Relaxed structures from a DFT study of an adlayer of SiH3 on Si/Ti-terminated C54-TiSi2(131) (axes a < b < c)

They can include metastable forms and reference structures, such as a clean host or a free molecule. Learned potentials proposed many of the starting structures, and made any amorphous part.

A slab (H12Si52Ti24), relaxed in rev-vdW-DF2 with the first 36 atoms held:
88
Lattice="11.2998 0 0 -0.3276 9.7828 0 0 0 25" pbc="T T F"
Ti 2.534 0.134 6.02
Si -0.004 1.211 6
Si 8.731 2.317 6.04
Ti 6.192 3.394 6.02
Si 3.653 4.472 6
Si 1.088 5.578 6.04
Ti 9.849 6.655 6.02
Si 7.311 7.733 6
Si 4.746 8.839 6.04
Si 6.667 0.95 6.575
Si 4.103 2.057 6.615
Ti 1.564 3.134 6.596
Si 10.325 4.211 6.575
Si 7.76 5.317 6.615
Ti 5.221 6.395 6.596
Si 2.682 7.472 6.575
Si 0.117 8.578 6.615
Ti 8.879 9.656 6.596
Si 4.083 0.167 8.302
Si 1.518 1.274 8.342
Ti 10.279 2.351 8.322
Si 7.74 3.428 8.302
Si 5.175 4.535 8.342
Ti 2.636 5.612 8.322
Si 0.098 6.689 8.302
Si 8.832 7.796 8.342
Ti 6.294 8.873 8.322
Si 8.189 1.013 8.918
Ti 5.651 2.09 8.898
Si 3.112 3.168 8.878
Si 0.547 4.274 8.918
Ti 9.308 5.351 8.898
Si 6.769 6.428 8.878
Si 4.204 7.535 8.918
Ti 1.666 8.612 8.898
Si 10.427 9.69 8.878
Si 5.597 0.221 10.618
Si 0.485 2.39 10.615
Si 9.254 3.494 10.641
Si 4.161 5.643 10.588
Si 1.625 6.737 10.621
Si 7.826 8.912 10.594
Ti 3.045 1.33 10.662
Ti 6.701 4.595 10.679
Ti 10.352 7.843 10.681
Si 7.165 2.146 11.165
Ti 2.083 4.29 11.233
Si 10.862 5.391 11.209
Ti 5.731 7.557 11.231
Si 3.222 8.676 11.194
Ti 9.692 1.054 11.332
Si 4.592 3.269 11.284
Si 8.251 6.529 11.279
Si 0.618 9.776 11.255
Si 4.72 1.204 12.741
Si 0.738 7.737 12.734
Si 8.366 4.467 12.762
Ti 7.115 0.266 12.852
Ti 3.139 6.791 12.857
Si 1.943 2.457 12.972
Ti 10.792 3.513 12.968
Si 5.531 5.721 12.964
Si 9.19 8.95 13.013
Si 0.028 1.019 13.369
Si 3.556 4.39 13.487
Si 1.085 5.407 13.524
Si 7.178 7.637 13.467
Ti 2.533 0.017 13.631
Ti 6.144 3.305 13.616
Ti 9.84 6.556 13.633
Si 4.727 8.626 13.584
Si 8.594 2.149 13.653
Si 3.763 2.286 14.81
Si 7.381 5.571 14.804
Si -0.192 8.764 14.808
H 11.091 3.655 14.917
H 3.467 0.68 15.18
H 5.345 2.433 15.212
H 7.02 3.964 15.173
H 8.963 5.763 15.218
H 10.798 7.154 15.18
H 1.385 8.925 15.222
Si 9.978 2.701 15.485
H 3.177 2.798 16.094
H 6.825 6.071 16.107
H 10.529 9.264 16.096
H 10.715 1.678 16.281
H 9.238 3.589 16.439

A slab (H12Si52Ti24), relaxed in rev-vdW-DF2 with the first 36 atoms held:
88
Lattice="11.2998 0 0 -0.3276 9.7828 0 0 0 25" pbc="T T F"
Ti 2.534 0.134 6.02
Si -0.004 1.211 6
Si 8.731 2.317 6.04
Ti 6.192 3.394 6.02
Si 3.653 4.472 6
Si 1.088 5.578 6.04
Ti 9.849 6.655 6.02
Si 7.311 7.733 6
Si 4.746 8.839 6.04
Si 6.667 0.95 6.575
Si 4.103 2.057 6.615
Ti 1.564 3.134 6.596
Si 10.325 4.211 6.575
Si 7.76 5.317 6.615
Ti 5.221 6.395 6.596
Si 2.682 7.472 6.575
Si 0.117 8.578 6.615
Ti 8.879 9.656 6.596
Si 4.083 0.167 8.302
Si 1.518 1.274 8.342
Ti 10.279 2.351 8.322
Si 7.74 3.428 8.302
Si 5.175 4.535 8.342
Ti 2.636 5.612 8.322
Si 0.098 6.689 8.302
Si 8.832 7.796 8.342
Ti 6.294 8.873 8.322
Si 8.189 1.013 8.918
Ti 5.651 2.09 8.898
Si 3.112 3.168 8.878
Si 0.547 4.274 8.918
Ti 9.308 5.351 8.898
Si 6.769 6.428 8.878
Si 4.204 7.535 8.918
Ti 1.666 8.612 8.898
Si 10.427 9.69 8.878
Si 5.611 0.197 10.613
Si 0.493 2.417 10.608
Si 4.168 5.66 10.62
Si 1.618 6.738 10.616
Si 7.817 8.897 10.602
Ti 3.026 1.327 10.666
Si 9.217 3.518 10.694
Ti 6.705 4.581 10.654
Ti 10.356 7.853 10.687
Ti 9.713 1.048 11.214
Si 7.198 2.128 11.179
Si 4.608 3.259 11.228
Si 10.836 5.396 11.155
Si 8.283 6.482 11.203
Si 3.204 8.648 11.172
Si 0.922 0.032 11.278
Ti 2.065 4.325 11.312
Ti 5.76 7.54 11.317
Si 4.676 1.258 12.694
Si 0.765 7.768 12.733
Ti 7.086 0.238 12.928
Ti 10.743 3.568 12.89
Ti 3.165 6.745 12.949
Si 9.181 8.981 12.935
Si 1.859 2.48 13.024
Si 8.289 4.595 12.973
Si 5.747 5.646 13.007
Si 3.73 4.283 13.348
Si 4.566 8.734 13.379
Si 11.16 1.139 13.452
Si 8.678 2.149 13.474
Ti 9.927 6.628 13.491
Ti 2.501 0.071 13.597
Ti 6.113 3.153 13.559
Si 0.998 5.42 13.61
Si 7.378 7.448 13.593
Si 3.766 2.24 14.79
Si -0.256 8.836 14.767
H 6.891 0.465 14.877
H 3.525 6.91 14.885
H 10.673 7.237 15.148
H 3.46 0.632 15.155
H 5.353 2.406 15.226
H 1.327 9.026 15.175
Si 2.402 5.962 15.446
Si 6.805 8.791 15.417
H 3.215 2.744 16.089
H 10.497 9.335 16.073
H 5.581 8.473 16.22
H 3.111 4.937 16.265
H 1.657 6.86 16.386
H 7.961 8.967 16.351

A slab (H12Si52Ti24), relaxed in rev-vdW-DF2 with the first 36 atoms held:
88
Lattice="11.2998 0 0 -0.3276 9.7828 0 0 0 25" pbc="T T F"
Ti 2.534 0.134 6.02
Si -0.004 1.211 6
Si 8.731 2.317 6.04
Ti 6.192 3.394 6.02
Si 3.653 4.472 6
Si 1.088 5.578 6.04
Ti 9.849 6.655 6.02
Si 7.311 7.733 6
Si 4.746 8.839 6.04
Si 6.667 0.95 6.575
Si 4.103 2.057 6.615
Ti 1.564 3.134 6.596
Si 10.325 4.211 6.575
Si 7.76 5.317 6.615
Ti 5.221 6.395 6.596
Si 2.682 7.472 6.575
Si 0.117 8.578 6.615
Ti 8.879 9.656 6.596
Si 4.083 0.167 8.302
Si 1.518 1.274 8.342
Ti 10.279 2.351 8.322
Si 7.74 3.428 8.302
Si 5.175 4.535 8.342
Ti 2.636 5.612 8.322
Si 0.098 6.689 8.302
Si 8.832 7.796 8.342
Ti 6.294 8.873 8.322
Si 8.189 1.013 8.918
Ti 5.651 2.09 8.898
Si 3.112 3.168 8.878
Si 0.547 4.274 8.918
Ti 9.308 5.351 8.898
Si 6.769 6.428 8.878
Si 4.204 7.535 8.918
Ti 1.666 8.612 8.898
Si 10.427 9.69 8.878
Si 5.605 0.226 10.647
Si 0.504 2.383 10.592
Si 9.269 3.473 10.623
Si 4.162 5.656 10.593
Si 1.613 6.747 10.628
Si 7.811 8.904 10.607
Ti 3.042 1.34 10.669
Ti 6.693 4.593 10.69
Ti 10.358 7.852 10.676
Ti 9.724 1.021 11.223
Si 7.209 2.136 11.197
Ti 2.073 4.297 11.242
Si 10.875 5.406 11.192
Si 8.284 6.493 11.22
Si 3.218 8.669 11.169
Si 0.942 0.005 11.281
Si 4.591 3.276 11.257
Ti 5.74 7.552 11.312
Si 4.689 1.271 12.744
Si 8.379 4.466 12.729
Si 0.731 7.729 12.749
Ti 3.116 6.761 12.849
Ti 10.776 3.521 12.858
Ti 7.084 0.264 12.958
Si 1.872 2.459 12.981
Si 5.551 5.686 13.032
Si 9.224 8.957 12.965
Si 4.543 8.705 13.438
Si 11.184 1.116 13.482
Si 8.736 2.108 13.522
Si 3.531 4.374 13.495
Si 7.299 7.549 13.518
Ti 2.501 0.037 13.634
Ti 6.191 3.273 13.641
Si 1.058 5.362 13.57
Ti 9.855 6.522 13.632
Si 3.737 2.296 14.826
Si 7.492 5.435 14.836
Si -0.223 8.8 14.81
H 6.904 0.531 14.923
H 3.423 0.69 15.192
H 5.311 2.464 15.246
H 7.191 3.83 15.191
H 9.072 5.604 15.227
H 10.761 7.204 15.193
H 1.359 8.963 15.221
Si 6.779 8.848 15.428
H 3.158 2.804 16.114
H 6.924 5.941 16.132
H 10.509 9.323 16.096
H 5.584 8.527 16.264
H 7.986 8.918 16.311

A slab (H15Si53Ti24), relaxed in rev-vdW-DF2 with the first 36 atoms held:
92
Lattice="11.2998 0 0 -0.3276 9.7828 0 0 0 25" pbc="T T F"
Ti 2.534 0.134 6.02
Si -0.004 1.211 6
Si 8.731 2.317 6.04
Ti 6.192 3.394 6.02
Si 3.653 4.472 6
Si 1.088 5.578 6.04
Ti 9.849 6.655 6.02
Si 7.311 7.733 6
Si 4.746 8.839 6.04
Si 6.667 0.95 6.575
Si 4.103 2.057 6.615
Ti 1.564 3.134 6.596
Si 10.325 4.211 6.575
Si 7.76 5.317 6.615
Ti 5.221 6.395 6.596
Si 2.682 7.472 6.575
Si 0.117 8.578 6.615
Ti 8.879 9.656 6.596
Si 4.083 0.167 8.302
Si 1.518 1.274 8.342
Ti 10.279 2.351 8.322
Si 7.74 3.428 8.302
Si 5.175 4.535 8.342
Ti 2.636 5.612 8.322
Si 0.098 6.689 8.302
Si 8.832 7.796 8.342
Ti 6.294 8.873 8.322
Si 8.189 1.013 8.918
Ti 5.651 2.09 8.898
Si 3.112 3.168 8.878
Si 0.547 4.274 8.918
Ti 9.308 5.351 8.898
Si 6.769 6.428 8.878
Si 4.204 7.535 8.918
Ti 1.666 8.612 8.898
Si 10.427 9.69 8.878
Si 5.602 0.194 10.598
Ti 3.03 1.319 10.644
Si 0.482 2.416 10.619
Si 4.168 5.663 10.615
Si 1.622 6.73 10.604
Si 7.831 8.908 10.603
Si 9.205 3.53 10.71
Ti 6.701 4.587 10.659
Ti 10.355 7.835 10.689
Si 7.15 2.135 11.165
Si 4.588 3.266 11.22
Si 10.834 5.377 11.171
Si 8.281 6.485 11.191
Si 3.199 8.651 11.171
Si 0.923 0.024 11.256
Ti 9.681 1.083 11.325
Ti 2.069 4.327 11.307
Ti 5.762 7.551 11.304
Si 4.676 1.252 12.678
Si 0.77 7.762 12.721
Ti 7.091 0.233 12.906
Ti 3.179 6.757 12.934
Si 9.183 8.946 12.95
Si 1.913 2.481 13.007
Ti 10.771 3.549 12.958
Si 8.256 4.608 12.989
Si 5.734 5.671 12.996
Si 3.732 4.297 13.342
Si 0 1.058 13.359
Si 4.588 8.735 13.387
Ti 6.07 3.181 13.524
Ti 9.932 6.625 13.492
Ti 2.506 0.06 13.59
Si 8.552 2.229 13.568
Si 1.024 5.442 13.582
Si 7.364 7.441 13.6
H 6.956 0.49 14.844
Si 3.781 2.237 14.781
Si -0.228 8.807 14.768
H 10.976 3.687 14.921
H 3.51 6.908 14.884
H 3.477 0.631 15.143
H 5.367 2.383 15.21
H 10.689 7.21 15.153
H 1.352 8.988 15.176
Si 2.384 5.965 15.444
Si 6.809 8.81 15.407
Si 9.775 2.835 15.47
H 3.218 2.744 16.075
H 10.521 9.316 16.066
H 3.095 4.927 16.244
H 5.591 8.559 16.241
H 9.026 3.832 16.304
H 7.985 8.976 16.323
H 10.415 1.824 16.364
H 1.661 6.863 16.4

A slab (H15Si53Ti24), relaxed in rev-vdW-DF2 with the first 36 atoms held:
92
Lattice="11.2998 0 0 -0.3276 9.7828 0 0 0 25" pbc="T T F"
Ti 2.534 0.134 6.02
Si -0.004 1.211 6
Si 8.731 2.317 6.04
Ti 6.192 3.394 6.02
Si 3.653 4.472 6
Si 1.088 5.578 6.04
Ti 9.849 6.655 6.02
Si 7.311 7.733 6
Si 4.746 8.839 6.04
Si 6.667 0.95 6.575
Si 4.103 2.057 6.615
Ti 1.564 3.134 6.596
Si 10.325 4.211 6.575
Si 7.76 5.317 6.615
Ti 5.221 6.395 6.596
Si 2.682 7.472 6.575
Si 0.117 8.578 6.615
Ti 8.879 9.656 6.596
Si 4.083 0.167 8.302
Si 1.518 1.274 8.342
Ti 10.279 2.351 8.322
Si 7.74 3.428 8.302
Si 5.175 4.535 8.342
Ti 2.636 5.612 8.322
Si 0.098 6.689 8.302
Si 8.832 7.796 8.342
Ti 6.294 8.873 8.322
Si 8.189 1.013 8.918
Ti 5.651 2.09 8.898
Si 3.112 3.168 8.878
Si 0.547 4.274 8.918
Ti 9.308 5.351 8.898
Si 6.769 6.428 8.878
Si 4.204 7.535 8.918
Ti 1.666 8.612 8.898
Si 10.427 9.69 8.878
Si 5.603 0.222 10.626
Si 0.513 2.392 10.587
Si 9.254 3.471 10.605
Si 4.154 5.658 10.614
Si 1.6 6.749 10.625
Si 7.802 8.913 10.605
Ti 3.04 1.319 10.681
Ti 6.698 4.578 10.663
Ti 10.358 7.853 10.661
Ti 9.724 1.039 11.223
Si 7.201 2.131 11.206
Si 4.601 3.255 11.24
Si 10.816 5.408 11.159
Si 3.175 8.644 11.18
Si 0.928 0.013 11.273
Ti 2.05 4.323 11.323
Si 8.247 6.523 11.254
Ti 5.713 7.58 11.329
Si 4.711 1.211 12.74
Si 8.377 4.474 12.719
Si 0.719 7.733 12.743
Ti 10.774 3.531 12.839
Ti 3.141 6.772 12.948
Ti 7.141 0.262 12.954
Si 1.868 2.446 12.996
Si 5.594 5.702 12.998
Si 9.244 8.996 12.951
Si 3.669 4.281 13.347
Si 7.343 7.563 13.373
Si 11.173 1.133 13.468
Si 8.732 2.146 13.54
Ti 2.48 0.054 13.61
Ti 6.177 3.292 13.623
Si 0.948 5.414 13.641
Ti 9.8 6.562 13.609
Si 4.625 8.708 13.618
Si 3.75 2.272 14.791
Si 7.452 5.505 14.8
Si -0.266 8.834 14.795
H 7.41 0.393 14.921
H 3.452 6.905 14.889
H 3.382 0.667 15.162
H 5.331 2.478 15.208
H 7.154 3.897 15.165
H 9.036 5.654 15.204
H 10.696 7.226 15.162
H 1.317 9.021 15.202
Si 2.33 5.967 15.47
Si 5.964 9.23 15.483
H 3.197 2.758 16.096
H 6.871 6.004 16.088
H 10.47 9.332 16.095
H 3.065 4.944 16.267
H 6.69 8.197 16.278
H 5.57 0.343 16.444
H 1.617 6.87 16.429

A slab (H15Si53Ti24), relaxed in rev-vdW-DF2 with the first 36 atoms held:
92
Lattice="11.2998 0 0 -0.3276 9.7828 0 0 0 25" pbc="T T F"
Ti 2.534 0.134 6.02
Si -0.004 1.211 6
Si 8.731 2.317 6.04
Ti 6.192 3.394 6.02
Si 3.653 4.472 6
Si 1.088 5.578 6.04
Ti 9.849 6.655 6.02
Si 7.311 7.733 6
Si 4.746 8.839 6.04
Si 6.667 0.95 6.575
Si 4.103 2.057 6.615
Ti 1.564 3.134 6.596
Si 10.325 4.211 6.575
Si 7.76 5.317 6.615
Ti 5.221 6.395 6.596
Si 2.682 7.472 6.575
Si 0.117 8.578 6.615
Ti 8.879 9.656 6.596
Si 4.083 0.167 8.302
Si 1.518 1.274 8.342
Ti 10.279 2.351 8.322
Si 7.74 3.428 8.302
Si 5.175 4.535 8.342
Ti 2.636 5.612 8.322
Si 0.098 6.689 8.302
Si 8.832 7.796 8.342
Ti 6.294 8.873 8.322
Si 8.189 1.013 8.918
Ti 5.651 2.09 8.898
Si 3.112 3.168 8.878
Si 0.547 4.274 8.918
Ti 9.308 5.351 8.898
Si 6.769 6.428 8.878
Si 4.204 7.535 8.918
Ti 1.666 8.612 8.898
Si 10.427 9.69 8.878
Si 5.605 0.191 10.602
Ti 3.032 1.331 10.65
Si 0.473 2.425 10.62
Si 4.179 5.658 10.618
Si 1.62 6.721 10.612
Si 7.833 8.91 10.606
Si 9.211 3.537 10.724
Ti 6.705 4.585 10.677
Ti 10.355 7.844 10.67
Si 0.915 0.04 11.244
Si 7.17 2.124 11.16
Si 4.617 3.247 11.183
Si 10.855 5.386 11.178
Si 8.288 6.487 11.19
Si 3.2 8.656 11.159
Ti 9.683 1.082 11.329
Ti 2.103 4.303 11.275
Ti 5.763 7.546 11.3
Si 4.678 1.246 12.675
Si 0.745 7.819 12.697
Ti 7.091 0.229 12.907
Ti 3.126 6.762 12.93
Si 1.928 2.477 13.013
Ti 10.765 3.531 12.971
Si 8.265 4.608 13
Si 5.701 5.657 13.002
Si 9.186 8.947 12.955
Si 0.006 1.054 13.379
Si 0.964 5.474 13.381
Si 4.591 8.71 13.373
Ti 6.085 3.175 13.506
Si 3.692 4.301 13.468
Ti 9.939 6.629 13.51
Ti 2.515 0.046 13.595
Si 8.557 2.226 13.578
Si 7.362 7.428 13.589
Si 3.823 2.191 14.802
Si -0.205 8.795 14.787
H 6.933 0.463 14.852
H 11.009 3.679 14.934
H 3.072 7.062 14.899
H 3.53 0.584 15.145
H 5.408 2.361 15.21
H 10.791 7.181 15.155
H 1.369 8.946 15.197
Si 3.147 5.58 15.391
Si 6.803 8.784 15.407
Si 9.803 2.827 15.474
H 3.265 2.7 16.102
H 10.52 9.299 16.076
H 1.941 5.313 16.233
H 5.58 8.524 16.231
H 9.039 3.823 16.297
H 4.358 5.578 16.277
H 7.972 8.953 16.331
H 10.432 1.82 16.379

A slab (H15Si53Ti24), relaxed in rev-vdW-DF2 with the first 36 atoms held:
92
Lattice="11.2998 0 0 -0.3276 9.7828 0 0 0 25" pbc="T T F"
Ti 2.534 0.134 6.02
Si -0.004 1.211 6
Si 8.731 2.317 6.04
Ti 6.192 3.394 6.02
Si 3.653 4.472 6
Si 1.088 5.578 6.04
Ti 9.849 6.655 6.02
Si 7.311 7.733 6
Si 4.746 8.839 6.04
Si 6.667 0.95 6.575
Si 4.103 2.057 6.615
Ti 1.564 3.134 6.596
Si 10.325 4.211 6.575
Si 7.76 5.317 6.615
Ti 5.221 6.395 6.596
Si 2.682 7.472 6.575
Si 0.117 8.578 6.615
Ti 8.879 9.656 6.596
Si 4.083 0.167 8.302
Si 1.518 1.274 8.342
Ti 10.279 2.351 8.322
Si 7.74 3.428 8.302
Si 5.175 4.535 8.342
Ti 2.636 5.612 8.322
Si 0.098 6.689 8.302
Si 8.832 7.796 8.342
Ti 6.294 8.873 8.322
Si 8.189 1.013 8.918
Ti 5.651 2.09 8.898
Si 3.112 3.168 8.878
Si 0.547 4.274 8.918
Ti 9.308 5.351 8.898
Si 6.769 6.428 8.878
Si 4.204 7.535 8.918
Ti 1.666 8.612 8.898
Si 10.427 9.69 8.878
Si 5.607 0.215 10.634
Si 0.513 2.395 10.592
Si 9.259 3.467 10.608
Si 4.145 5.668 10.613
Si 1.599 6.751 10.636
Si 7.813 8.909 10.6
Ti 3.038 1.328 10.67
Ti 6.698 4.592 10.671
Ti 10.359 7.854 10.681
Ti 9.722 1.031 11.217
Si 7.204 2.138 11.195
Si 4.592 3.274 11.223
Si 10.831 5.399 11.159
Si 8.276 6.501 11.216
Si 3.202 8.646 11.167
Si 0.935 0.013 11.271
Ti 2.051 4.324 11.329
Ti 5.75 7.553 11.296
Si 4.692 1.29 12.718
Si 8.379 4.465 12.712
Ti 10.773 3.526 12.848
Si 0.722 7.734 12.756
Ti 7.088 0.273 12.954
Si 1.868 2.449 13.009
Si 5.614 5.7 13.011
Ti 3.131 6.751 12.955
Si 9.211 8.978 12.952
Si 3.681 4.278 13.368
Si 4.553 8.747 13.37
Si 11.168 1.12 13.464
Si 8.743 2.11 13.54
Si 7.302 7.569 13.511
Ti 2.496 0.056 13.619
Ti 6.189 3.277 13.629
Si 0.954 5.411 13.645
Ti 9.814 6.548 13.601
Si 3.766 2.256 14.815
Si 7.498 5.443 14.821
Si -0.257 8.83 14.797
H 6.875 0.54 14.926
H 3.483 6.906 14.895
H 3.47 0.641 15.169
H 5.337 2.437 15.236
H 7.207 3.84 15.173
H 9.084 5.602 15.2
H 10.682 7.23 15.168
H 1.326 9.033 15.209
Si 6.725 8.852 15.417
Si 2.362 5.963 15.47
H 3.186 2.748 16.106
H 6.926 5.949 16.117
H 10.491 9.334 16.098
H 5.496 8.52 16.203
H 3.092 4.95 16.284
H 7.899 8.902 16.345
H 1.628 6.866 16.415

A slab (H18Si54Ti24), relaxed in rev-vdW-DF2 with the first 36 atoms held:
96
Lattice="11.2998 0 0 -0.3276 9.7828 0 0 0 25" pbc="T T F"
Ti 2.534 0.134 6.02
Si -0.004 1.211 6
Si 8.731 2.317 6.04
Ti 6.192 3.394 6.02
Si 3.653 4.472 6
Si 1.088 5.578 6.04
Ti 9.849 6.655 6.02
Si 7.311 7.733 6
Si 4.746 8.839 6.04
Si 6.667 0.95 6.575
Si 4.103 2.057 6.615
Ti 1.564 3.134 6.596
Si 10.325 4.211 6.575
Si 7.76 5.317 6.615
Ti 5.221 6.395 6.596
Si 2.682 7.472 6.575
Si 0.117 8.578 6.615
Ti 8.879 9.656 6.596
Si 4.083 0.167 8.302
Si 1.518 1.274 8.342
Ti 10.279 2.351 8.322
Si 7.74 3.428 8.302
Si 5.175 4.535 8.342
Ti 2.636 5.612 8.322
Si 0.098 6.689 8.302
Si 8.832 7.796 8.342
Ti 6.294 8.873 8.322
Si 8.189 1.013 8.918
Ti 5.651 2.09 8.898
Si 3.112 3.168 8.878
Si 0.547 4.274 8.918
Ti 9.308 5.351 8.898
Si 6.769 6.428 8.878
Si 4.204 7.535 8.918
Ti 1.666 8.612 8.898
Si 10.427 9.69 8.878
Si 5.588 0.217 10.612
Si 0.497 2.399 10.604
Si 9.244 3.478 10.612
Si 4.155 5.66 10.604
Si 1.602 6.739 10.612
Si 7.812 8.921 10.604
Ti 3.041 1.318 10.665
Ti 6.698 4.579 10.665
Ti 10.356 7.84 10.665
Si 0.93 0.002 11.239
Si 7.153 2.125 11.174
Si 4.587 3.263 11.239
Si 10.81 5.386 11.174
Si 8.245 6.524 11.239
Si 3.168 8.646 11.174
Ti 9.696 1.066 11.318
Ti 2.054 4.327 11.318
Ti 5.712 7.588 11.318
Si 4.708 1.217 12.725
Si 8.364 4.478 12.726
Si 0.722 7.739 12.725
Ti 7.131 0.259 12.932
Ti 10.788 3.521 12.932
Ti 3.145 6.782 12.933
Si 1.924 2.461 12.982
Si 5.581 5.722 12.982
Si 9.239 8.982 12.982
Si 0.011 1.042 13.35
Si 3.668 4.303 13.349
Si 7.326 7.564 13.349
Ti 2.477 0.053 13.606
Si 8.609 2.189 13.608
Ti 6.134 3.314 13.608
Si 0.967 5.45 13.607
Ti 9.791 6.574 13.608
Si 4.625 8.71 13.607
Si 3.757 2.28 14.785
Si 7.412 5.539 14.785
Si -0.232 8.799 14.785
H 7.414 0.387 14.891
H 11.071 3.65 14.891
H 3.426 6.912 14.891
H 3.403 0.673 15.149
H 5.341 2.479 15.199
H 7.055 3.933 15.151
H 8.996 5.736 15.198
H 10.712 7.193 15.151
H 1.352 8.996 15.198
Si 9.949 2.715 15.469
Si 2.306 5.977 15.469
Si 5.963 9.238 15.469
H 3.202 2.76 16.093
H 6.857 6.02 16.093
H 10.512 9.279 16.093
H 10.676 1.68 16.261
H 3.033 4.942 16.261
H 6.686 8.202 16.262
H 5.592 0.365 16.433
H 9.251 3.623 16.435
H 1.606 6.884 16.435

A slab (H18Si54Ti24), relaxed in rev-vdW-DF2 with the first 36 atoms held:
96
Lattice="11.2998 0 0 -0.3276 9.7828 0 0 0 25" pbc="T T F"
Ti 2.534 0.134 6.02
Si -0.004 1.211 6
Si 8.731 2.317 6.04
Ti 6.192 3.394 6.02
Si 3.653 4.472 6
Si 1.088 5.578 6.04
Ti 9.849 6.655 6.02
Si 7.311 7.733 6
Si 4.746 8.839 6.04
Si 6.667 0.95 6.575
Si 4.103 2.057 6.615
Ti 1.564 3.134 6.596
Si 10.325 4.211 6.575
Si 7.76 5.317 6.615
Ti 5.221 6.395 6.596
Si 2.682 7.472 6.575
Si 0.117 8.578 6.615
Ti 8.879 9.656 6.596
Si 4.083 0.167 8.302
Si 1.518 1.274 8.342
Ti 10.279 2.351 8.322
Si 7.74 3.428 8.302
Si 5.175 4.535 8.342
Ti 2.636 5.612 8.322
Si 0.098 6.689 8.302
Si 8.832 7.796 8.342
Ti 6.294 8.873 8.322
Si 8.189 1.013 8.918
Ti 5.651 2.09 8.898
Si 3.112 3.168 8.878
Si 0.547 4.274 8.918
Ti 9.308 5.351 8.898
Si 6.769 6.428 8.878
Si 4.204 7.535 8.918
Ti 1.666 8.612 8.898
Si 10.427 9.69 8.878
Si 5.591 0.209 10.618
Si 0.499 2.4 10.608
Si 9.248 3.475 10.617
Si 4.146 5.669 10.604
Si 1.605 6.739 10.62
Si 7.823 8.917 10.6
Ti 3.039 1.327 10.653
Ti 6.699 4.594 10.672
Ti 10.357 7.837 10.682
Si 0.937 0.001 11.239
Si 7.156 2.133 11.168
Si 4.581 3.28 11.219
Si 10.828 5.375 11.174
Si 8.271 6.505 11.205
Si 3.193 8.649 11.164
Ti 9.696 1.058 11.311
Ti 2.058 4.327 11.32
Ti 5.749 7.56 11.283
Si 4.688 1.287 12.701
Si 8.37 4.465 12.717
Si 0.726 7.735 12.732
Ti 7.074 0.269 12.929
Ti 10.786 3.513 12.943
Ti 3.139 6.762 12.942
Si 1.92 2.463 12.993
Si 5.602 5.718 12.991
Si 9.209 8.956 12.971
Si 0.006 1.028 13.348
Si 3.682 4.297 13.365
Si 4.563 8.745 13.373
Si 7.283 7.575 13.498
Ti 2.495 0.052 13.608
Si 8.628 2.146 13.605
Ti 6.149 3.298 13.61
Si 0.975 5.441 13.614
Ti 9.809 6.557 13.589
Si 3.773 2.259 14.805
Si 7.452 5.473 14.806
Si -0.225 8.792 14.784
H 6.887 0.558 14.891
H 11.048 3.642 14.91
H 3.462 6.91 14.895
H 10.711 7.188 15.148
H 3.484 0.644 15.155
H 5.349 2.43 15.217
H 7.109 3.867 15.157
H 9.039 5.679 15.187
H 1.356 8.998 15.198
Si 6.72 8.868 15.4
Si 9.959 2.667 15.476
Si 2.34 5.97 15.467
H 3.193 2.748 16.098
H 6.909 5.963 16.119
H 10.523 9.276 16.09
H 5.506 8.579 16.225
H 10.719 1.652 16.261
H 3.064 4.945 16.275
H 7.915 8.923 16.305
H 9.232 3.546 16.45
H 1.62 6.876 16.42

A slab (H18Si54Ti24), relaxed in rev-vdW-DF2 with the first 36 atoms held:
96
Lattice="11.2998 0 0 -0.3276 9.7828 0 0 0 25" pbc="T T F"
Ti 2.534 0.134 6.02
Si -0.004 1.211 6
Si 8.731 2.317 6.04
Ti 6.192 3.394 6.02
Si 3.653 4.472 6
Si 1.088 5.578 6.04
Ti 9.849 6.655 6.02
Si 7.311 7.733 6
Si 4.746 8.839 6.04
Si 6.667 0.95 6.575
Si 4.103 2.057 6.615
Ti 1.564 3.134 6.596
Si 10.325 4.211 6.575
Si 7.76 5.317 6.615
Ti 5.221 6.395 6.596
Si 2.682 7.472 6.575
Si 0.117 8.578 6.615
Ti 8.879 9.656 6.596
Si 4.083 0.167 8.302
Si 1.518 1.274 8.342
Ti 10.279 2.351 8.322
Si 7.74 3.428 8.302
Si 5.175 4.535 8.342
Ti 2.636 5.612 8.322
Si 0.098 6.689 8.302
Si 8.832 7.796 8.342
Ti 6.294 8.873 8.322
Si 8.189 1.013 8.918
Ti 5.651 2.09 8.898
Si 3.112 3.168 8.878
Si 0.547 4.274 8.918
Ti 9.308 5.351 8.898
Si 6.769 6.428 8.878
Si 4.204 7.535 8.918
Ti 1.666 8.612 8.898
Si 10.427 9.69 8.878
Si 5.597 0.209 10.635
Si 0.502 2.403 10.607
Si 9.254 3.47 10.635
Si 4.159 5.664 10.607
Si 1.611 6.731 10.635
Si 7.816 8.925 10.607
Ti 3.042 1.338 10.676
Ti 6.7 4.599 10.676
Ti 10.357 7.86 10.676
Si 7.199 2.127 11.157
Si 4.615 3.259 11.177
Si 10.856 5.388 11.156
Si 8.273 6.52 11.177
Si 3.214 8.649 11.156
Si 0.63 9.781 11.177
Ti 9.731 1.036 11.287
Ti 2.089 4.297 11.287
Ti 5.746 7.558 11.287
Si 4.696 1.279 12.707
Si 8.353 4.54 12.707
Si 0.711 7.801 12.707
Ti 7.074 0.246 12.948
Ti 10.732 3.507 12.947
Ti 3.089 6.768 12.947
Si 1.908 2.434 12.992
Si 5.566 5.695 12.992
Si 9.224 8.955 12.992
Si 8.553 2.199 13.388
Si 0.91 5.46 13.388
Si 4.567 8.721 13.389
Si -0.033 1.026 13.49
Si 3.625 4.287 13.49
Si 7.282 7.548 13.49
Ti 2.516 0.028 13.612
Ti 6.174 3.289 13.612
Ti 9.832 6.55 13.612
Si 3.81 2.19 14.829
Si 7.469 5.451 14.829
Si -0.174 8.711 14.829
H 6.99 0.519 14.927
H 10.648 3.78 14.926
H 3.004 7.041 14.925
H 3.529 0.582 15.171
H 5.383 2.395 15.227
H 7.188 3.843 15.171
H 9.041 5.657 15.227
H 10.845 7.103 15.171
H 1.398 8.916 15.227
Si 10.725 2.301 15.412
Si 3.083 5.562 15.411
Si 6.741 8.822 15.412
H 3.233 2.7 16.12
H 6.892 5.96 16.12
H 10.55 9.22 16.12
H 9.502 2.036 16.231
H 1.859 5.296 16.231
H 5.518 8.557 16.232
H 0.62 2.288 16.319
H 4.278 5.549 16.317
H 7.936 8.809 16.318
